Relaxed structures from a DFT study of gaseous GeMe3(NCO); name: (isocyanato)trimethylgermane

They can include metastable forms and fragments. An ion may have rearranged or come apart. Learned potentials proposed many of the starting structures.

The neutral form of GeMe3(NCO) (4 C, 1 Ge, 9 H, 1 N and 1 O atoms, singlet), relaxed in ωB97X-D3(BJ):
16
pbc="F F F"
Ge -0.083 0.103 -0.022
C 0.833 -0.228 -1.701
H 1.606 0.535 -1.871
H 0.12 -0.198 -2.539
H 1.314 -1.218 -1.688
C -1.366 -1.287 0.412
H -0.879 -2.273 0.416
H -1.803 -1.107 1.405
H -2.179 -1.303 -0.33
C -0.846 1.881 0.076
H -0.068 2.638 -0.098
H -1.285 2.051 1.07
H -1.634 2.005 -0.682
O 2.965 -1.104 2.403
C 2.092 -0.551 1.84
N 1.213 0.056 1.306

The cation of GeMe3(NCO) (4 C, 1 Ge, 9 H, 1 N and 1 O atoms, charge +1, doublet), relaxed in ωB97X-D3(BJ):
16
pbc="F F F"
Ge 0.016 -0.359 -0.079
C 0.895 0.092 -1.723
H 1.658 0.865 -1.558
H 0.165 0.433 -2.469
H 1.387 -0.821 -2.095
C -1.556 -1.437 0.084
H -1.261 -2.478 -0.13
H -1.948 -1.386 1.109
H -2.323 -1.126 -0.638
C -0.837 1.662 0.517
H 0.063 2.285 0.464
H -1.221 1.415 1.513
H -1.561 1.749 -0.303
O 3.235 -0.064 2.217
C 2.199 -0.284 1.756
N 1.088 -0.546 1.334

The anion of GeMe3(NCO) (4 C, 1 Ge, 9 H, 1 N and 1 O atoms, charge -1, doublet), relaxed in ωB97X-D3(BJ):
16
pbc="F F F"
Ge 0.057 0.121 0.134
C 0.859 -0.097 -1.651
H 1.588 0.708 -1.837
H 0.092 -0.073 -2.444
H 1.393 -1.059 -1.696
C -1.314 -1.28 0.325
H -0.83 -2.269 0.325
H -1.844 -1.16 1.284
H -2.05 -1.239 -0.495
C -0.879 1.851 0.138
H -0.156 2.67 -0.004
H -1.379 2.004 1.107
H -1.635 1.903 -0.663
O 2.861 -1.307 2.374
C 1.971 -0.932 1.617
N 1.266 0.161 1.486

The neutral form of GeMe2(NCO) (3 C, 1 Ge, 6 H, 1 N and 1 O atoms, doublet), relaxed in ωB97X-D3(BJ):
12
pbc="F F F"
Ge -0.13 -0.537 -0.346
C 0.198 -1.104 1.498
H -0.711 -1.509 1.942
H 0.981 -1.863 1.527
H 0.518 -0.233 2.076
C 1.435 0.324 -1.146
H 1.73 1.163 -0.512
H 1.199 0.698 -2.142
H 2.263 -0.384 -1.215
O -3.571 1.505 -0.887
C -2.505 1.134 -0.574
N -1.408 0.806 -0.22

The cation of GeMe2(NCO) (3 C, 1 Ge, 6 H, 1 N and 1 O atoms, charge +1, singlet), relaxed in ωB97X-D3(BJ):
12
pbc="F F F"
Ge 0.055 -0.11 0.132
C 0.65 -1.251 1.533
H 0.028 -2.151 1.528
H 1.699 -1.515 1.407
H 0.494 -0.738 2.485
C 0.988 0.546 -1.4
H 1.115 1.626 -1.288
H 0.386 0.359 -2.292
H 1.962 0.066 -1.489
O -3.297 1.697 -0.716
C -2.461 1.076 -0.236
N -1.619 0.394 0.336

The anion of GeMe2(NCO) (3 C, 1 Ge, 6 H, 1 N and 1 O atoms, charge -1, singlet), relaxed in ωB97X-D3(BJ):
12
pbc="F F F"
Ge -0.193 -0.882 -0.639
C 0.198 -1.124 1.334
H -0.654 -1.575 1.851
H 1.057 -1.797 1.448
H 0.436 -0.168 1.813
C 1.406 0.305 -1.009
H 1.502 1.093 -0.255
H 1.33 0.771 -1.997
H 2.317 -0.307 -0.995
O -3.493 1.816 -0.68
C -2.466 1.215 -0.525
N -1.441 0.653 -0.347
